Relaxed structures: R-3m SrSn2As2(0001) on Pm-3m BaMoO3(111)

7 cells of SrSn2As2(0001) on 4 of BaMoO3(111), with [5-4-10] along [10-1]; the film is strained by +1.8% and +1.8% in the plane and −1.8% along its normal. The learned potential PET-MAD placed the film on the substrate, for up to three pairs of terminations. DFT then relaxed up to 6 Å on each side of the interface, with the rest of the substrate held and the rest of the film rigid, and the same atoms of each slab alone.

The interface (28 As, 20 Ba, 20 Mo, 60 O, 28 Sn and 14 Sr atoms), relaxed in r2SCAN+rVV10:
170
Lattice="11.3984 0 0 -5.6992 9.8713 0 0 0 40.96" pbc="T T F"
Ba 2.849 1.648 6.765
Ba 8.548 1.648 6.765
Ba -0.001 6.583 6.765
Ba 5.698 6.583 6.765
O 0 1.573 6.913
O 5.7 1.573 6.913
O -1.491 4.151 6.92
O 1.487 4.15 6.916
O 4.209 4.151 6.92
O 7.186 4.15 6.916
O -2.849 6.508 6.913
O 2.85 6.508 6.913
O -4.34 9.087 6.92
O -1.363 9.086 6.916
O 1.359 9.087 6.92
O 4.336 9.086 6.916
Mo 5.696 0.003 7.79
Mo 11.395 0.003 7.79
Mo 2.846 4.939 7.79
Mo 8.546 4.939 7.79
Ba -0.002 3.291 9.027
Ba 5.697 3.291 9.027
Ba -2.851 8.227 9.027
Ba 2.848 8.227 9.027
O 1.439 0.832 9.127
O 4.26 0.833 9.126
O 7.138 0.832 9.127
O 9.96 0.833 9.126
O 2.847 3.273 9.127
O 8.546 3.273 9.127
O -1.411 5.768 9.127
O 1.411 5.769 9.126
O 4.289 5.768 9.127
O 7.11 5.769 9.126
O -0.002 8.209 9.127
O 5.697 8.209 9.127
Mo 2.849 1.647 10.29
Mo 8.548 1.647 10.29
Mo -0.001 6.582 10.29
Mo 5.698 6.582 10.29
Ba 0 0 11.421
O 2.85 0 11.421
Ba 5.699 0 11.421
O 8.549 0 11.421
O -1.425 2.468 11.421
O 1.425 2.468 11.421
O 4.274 2.468 11.421
O 7.124 2.468 11.421
Ba -2.85 4.936 11.421
O 0 4.936 11.421
Ba 2.85 4.936 11.421
O 5.699 4.936 11.421
O -4.274 7.404 11.421
O -1.425 7.404 11.421
O 1.425 7.404 11.421
O 4.274 7.404 11.421
Mo -0.006 3.294 12.528
Mo 5.691 3.288 12.565
Mo -2.851 8.231 12.568
Mo 2.854 8.224 12.573
O -0.003 1.623 13.698
Ba 2.863 1.628 13.739
O -1.44 4.106 13.685
O 1.428 4.12 13.711
O 4.288 4.112 13.72
O 7.108 4.122 13.712
O -2.85 6.591 13.714
O 2.859 6.588 13.75
Ba 5.699 6.588 13.702
O 5.687 1.643 13.788
Ba 8.519 1.626 13.754
Ba 0.001 6.604 13.77
O -4.264 9.037 13.758
O -1.43 9.043 13.781
O 1.433 9.044 13.78
O 4.278 9.022 13.764
Mo 8.531 4.946 14.909
Mo -0.008 0.02 14.978
Mo 2.849 4.931 14.959
Mo -0.013 9.864 15.056
Ba -0.043 3.266 15.851
O -1.441 5.731 15.945
O 9.933 0.845 15.982
O 2.916 3.291 15.972
O 8.477 3.315 15.951
O 1.469 5.737 16.05
O 4.332 5.707 16.026
O 7.141 5.799 15.958
O 4.251 0.814 16.108
O 7.114 0.846 16.103
O 1.367 0.853 16.053
Ba 5.74 3.25 16.111
O -0.011 8.188 16.113
Ba 2.766 8.25 16.076
Ba -2.806 8.258 16.12
O 5.693 8.284 16.161
Mo 5.713 6.599 17.046
Mo 2.818 1.72 17.177
Mo 8.611 1.713 17.237
Mo -0.028 6.414 17.28
Sn 1.439 3.984 18.742
Sn -1.826 4.324 18.677
Sn -0.455 0.946 18.909
Sn 3.936 6.864 19.083
As 6.812 6.12 19.238
Sn 2.02 9.776 19.248
As 2.325 0.38 19.319
Sn 4.502 2.218 19.361
As 1.048 7.137 19.411
Sn -1.929 7.297 19.353
As 7.374 2.552 19.453
As 3.469 4.606 20.383
As -0.349 3.093 20.585
As 4.267 8.95 20.666
Sr -4.42 8.284 21.755
Sr -0.483 9.667 21.81
Sr 6.069 4.146 21.908
Sr 2.066 2.595 22.179
Sr -1.203 5.528 22.156
Sr 9.224 1.386 22.252
Sr 2.736 6.934 22.271
As 0.346 0.834 24.026
As 4.417 2.244 24.026
As 8.488 3.654 24.026
As 1.16 5.064 24.026
As 5.231 6.475 24.026
As -2.097 7.885 24.026
As 1.974 9.295 24.026
Sn 2.786 0.364 25.352
Sn 6.857 1.774 25.352
Sn -0.471 3.184 25.352
Sn 3.6 4.594 25.352
Sn 7.671 6.005 25.352
Sn 0.344 7.415 25.352
Sn 4.414 8.825 25.352
Sn 9.298 1.304 27.545
Sn 1.97 2.714 27.545
Sn 6.041 4.124 27.545
Sn -1.286 5.535 27.545
Sn 2.784 6.945 27.545
Sn -4.543 8.355 27.545
Sn -0.472 9.765 27.545
As 0.346 0.832 28.871
As 4.417 2.243 28.871
As 8.488 3.653 28.871
As 1.16 5.063 28.871
As 5.231 6.473 28.871
As -2.097 7.883 28.871
As 1.974 9.293 28.871
Sr 2.789 0.366 30.807
Sr 6.86 1.777 30.807
Sr -0.467 3.187 30.807
Sr 3.603 4.597 30.807
Sr 7.674 6.007 30.807
Sr 0.347 7.417 30.807
Sr 4.418 8.828 30.807
As 9.303 1.307 32.711
As 1.976 2.717 32.711
As 6.046 4.128 32.711
As -1.281 5.538 32.711
As 2.79 6.948 32.711
As -4.538 8.358 32.711
As -0.467 9.768 32.711
Sn 0.345 0.835 34.069
Sn 4.416 2.245 34.069
Sn 8.487 3.655 34.069
Sn 1.159 5.065 34.069
Sn 5.23 6.475 34.069
Sn -2.097 7.886 34.069
Sn 1.973 9.296 34.069

The strained slab of R-3m SrSn2As2(0001) alone (28 As, 28 Sn and 14 Sr atoms), relaxed in r2SCAN+rVV10:
70
Lattice="11.3984 0 0 -5.6992 9.8713 0 0 0 28.8" pbc="T T F"
Sn 0.038 1.05 6.721
Sn 4.109 2.46 6.721
Sn 8.18 3.87 6.721
Sn 0.852 5.28 6.721
Sn 4.923 6.691 6.721
Sn -2.404 8.101 6.721
Sn 1.667 9.511 6.721
As 2.482 0.581 8.092
As 6.553 1.992 8.093
As -0.775 3.402 8.093
As 3.296 4.812 8.093
As 7.367 6.222 8.093
As 0.039 7.632 8.093
As 4.11 9.043 8.092
Sr 4.923 0.113 10.026
Sr 8.994 1.523 10.026
Sr 1.666 2.933 10.026
Sr 5.737 4.343 10.026
Sr -1.59 5.753 10.026
Sr 2.481 7.163 10.026
Sr -4.847 8.574 10.026
As 0.037 1.053 11.978
As 4.107 2.463 11.978
As 8.178 3.873 11.978
As 0.851 5.283 11.978
As 4.921 6.694 11.978
As -2.406 8.104 11.978
As 1.665 9.514 11.978
Sn 2.477 0.583 13.304
Sn 6.547 1.993 13.304
Sn -0.78 3.403 13.304
Sn 3.291 4.813 13.304
Sn 7.362 6.223 13.304
Sn 0.034 7.634 13.304
Sn 4.105 9.044 13.304
Sn 4.917 0.113 15.497
Sn 8.988 1.523 15.497
Sn 1.661 2.933 15.497
Sn 5.732 4.343 15.497
Sn -1.596 5.754 15.497
Sn 2.475 7.164 15.497
Sn -4.853 8.574 15.497
As 0.036 1.051 16.822
As 4.107 2.462 16.822
As 8.178 3.872 16.822
As 0.85 5.282 16.822
As 4.921 6.692 16.822
As -2.406 8.102 16.822
As 1.665 9.512 16.822
Sr 2.48 0.585 18.759
Sr 6.551 1.996 18.759
Sr -0.777 3.406 18.759
Sr 3.294 4.816 18.759
Sr 7.365 6.226 18.759
Sr 0.037 7.636 18.759
Sr 4.108 9.046 18.759
As 4.923 0.116 20.663
As 8.993 1.526 20.663
As 1.666 2.936 20.663
As 5.737 4.347 20.663
As -1.591 5.757 20.663
As 2.48 7.167 20.663
As -4.847 8.577 20.663
Sn 0.036 1.054 22.02
Sn 4.106 2.464 22.02
Sn 8.177 3.874 22.02
Sn 0.85 5.284 22.02
Sn 4.921 6.694 22.02
Sn -2.407 8.105 22.02
Sn 1.664 9.515 22.02

The interface (28 As, 20 Ba, 20 Mo, 60 O, 28 Sn and 14 Sr atoms), relaxed in r2SCAN+rVV10:
170
Lattice="11.3984 0 0 -5.6992 9.8713 0 0 0 43.2" pbc="T T F"
Mo 0.001 0.009 7.216
Mo 5.7 0.009 7.216
Mo -2.849 4.945 7.216
Mo 2.85 4.945 7.216
O 1.504 0.875 7.836
O 4.192 0.875 7.826
O 7.203 0.875 7.836
O 9.892 0.875 7.826
O 2.852 3.211 7.842
O 8.552 3.211 7.842
O -1.345 5.811 7.836
O 1.343 5.811 7.826
O 4.354 5.811 7.836
O 7.042 5.811 7.826
O 0.003 8.147 7.842
O 5.702 8.147 7.842
Ba -0.001 3.296 8.142
Ba 5.698 3.296 8.142
Ba -2.85 8.231 8.142
Ba 2.849 8.231 8.142
Mo 2.847 1.65 9.095
Mo 8.546 1.65 9.095
Mo -0.003 6.586 9.095
Mo 5.697 6.586 9.095
O -1.415 2.474 10.297
O 1.415 2.476 10.3
O 4.285 2.474 10.297
O 7.115 2.476 10.3
O 0.001 4.927 10.296
O 5.7 4.927 10.296
O -4.264 7.41 10.297
O -1.434 7.411 10.3
O 1.435 7.41 10.297
O 4.265 7.411 10.3
O -2.848 9.862 10.296
O 2.851 9.862 10.296
Ba -0.001 0.001 10.422
Ba 5.698 0.001 10.422
Ba -2.851 4.936 10.422
Ba 2.849 4.936 10.422
Mo -0.001 3.291 11.508
Mo 5.698 3.291 11.508
Mo -2.85 8.227 11.508
Mo 2.849 8.227 11.508
O -0.005 1.648 12.642
O 5.695 1.648 12.642
O -1.428 4.117 12.647
O 1.421 4.115 12.643
O 4.271 4.116 12.644
O 7.121 4.115 12.645
O -2.855 6.583 12.644
O 2.848 6.585 12.645
O 1.42 9.049 12.645
O -4.278 9.051 12.642
O -1.429 9.05 12.645
O 4.268 9.054 12.643
Ba 2.844 1.649 12.69
Ba 8.542 1.649 12.695
Ba -0.006 6.584 12.693
Ba 5.693 6.584 12.695
Mo 5.695 0.003 13.788
Mo 11.395 0.002 13.784
Mo 2.845 4.938 13.788
Mo 8.544 4.938 13.791
O 1.413 0.821 14.94
O 4.282 0.822 14.94
O 7.11 0.816 14.941
O 9.982 0.823 14.949
O 2.845 3.302 14.943
O 8.549 3.306 14.948
O 7.127 5.749 14.943
O -1.445 5.763 14.947
O 1.432 5.752 14.938
O 5.694 8.241 14.94
O 4.263 5.746 14.957
O -0.007 8.24 14.955
Ba -0.008 3.295 15.086
Ba 5.699 3.294 15.084
Ba -2.854 8.225 15.086
Ba 2.846 8.227 15.088
Mo 8.546 1.648 16.284
Mo 2.851 1.654 16.27
Mo -0.011 6.591 16.278
Mo 5.694 6.567 16.286
O 7.177 2.427 17.146
O -0.012 5.013 17.146
O 7.057 7.364 17.147
O 2.854 0.085 17.155
O 8.538 0.081 17.16
O 1.494 2.433 17.159
O 4.205 2.435 17.158
O 9.891 2.437 17.176
O 5.715 5.011 17.178
O 1.361 7.349 17.156
O -1.357 7.368 17.179
O 4.343 7.362 17.16
Ba 5.687 0.016 17.423
Ba 2.818 4.933 17.419
Ba -5.682 9.865 17.358
Ba -2.845 4.935 17.465
Sn 3.391 1.494 20.702
Sn 7.436 2.862 20.724
Sn 0.155 4.276 20.687
Sn -3.12 7.155 20.71
Sn 4.253 5.709 20.777
Sn 0.972 8.506 20.769
Sn 10.682 0.08 20.87
As -2.301 4.767 22.047
As 8.249 0.547 22.129
As 0.959 1.961 22.107
As 5.017 3.351 22.109
As 1.761 6.181 22.085
As 5.835 7.579 22.112
As -1.509 8.999 22.084
Sr 6.66 5.228 24.05
Sr -0.687 6.646 24.036
Sr 5.817 1.005 24.065
Sr 9.905 2.43 24.052
Sr 2.578 3.835 24.057
Sr 3.386 8.055 24.066
Sr -3.937 9.471 24.059
As 10.717 0.068 25.982
As 3.39 1.478 25.982
As 7.461 2.888 25.982
As 0.133 4.298 25.982
As 4.204 5.708 25.982
As -3.123 7.119 25.982
As 0.947 8.529 25.982
Sn 8.274 0.536 27.308
Sn 0.946 1.946 27.308
Sn 5.017 3.356 27.308
Sn -2.31 4.766 27.308
Sn 1.76 6.176 27.308
Sn 5.831 7.587 27.308
Sn -1.496 8.997 27.308
Sn 5.83 1.004 29.501
Sn 9.901 2.414 29.501
Sn 2.574 3.825 29.501
Sn 6.645 5.235 29.501
Sn -0.683 6.645 29.501
Sn 3.388 8.055 29.501
Sn -3.94 9.465 29.501
As 10.719 0.067 30.827
As 3.391 1.477 30.827
As 7.462 2.887 30.827
As 0.134 4.297 30.827
As 4.205 5.707 30.827
As -3.122 7.118 30.827
As 0.949 8.528 30.827
Sr 8.273 0.54 32.763
Sr 0.946 1.95 32.763
Sr 5.016 3.36 32.763
Sr -2.311 4.77 32.763
Sr 1.76 6.181 32.763
Sr 5.831 7.591 32.763
Sr -1.497 9.001 32.763
As 5.83 1.01 34.667
As 9.901 2.421 34.667
As 2.574 3.831 34.667
As 6.644 5.241 34.667
As -0.683 6.651 34.667
As 3.388 8.061 34.667
As -3.94 9.472 34.667
Sn 10.716 0.067 36.024
Sn 3.389 1.478 36.024
Sn 7.46 2.888 36.024
Sn 0.132 4.298 36.024
Sn 4.203 5.708 36.024
Sn -3.124 7.118 36.024
Sn 0.946 8.528 36.024
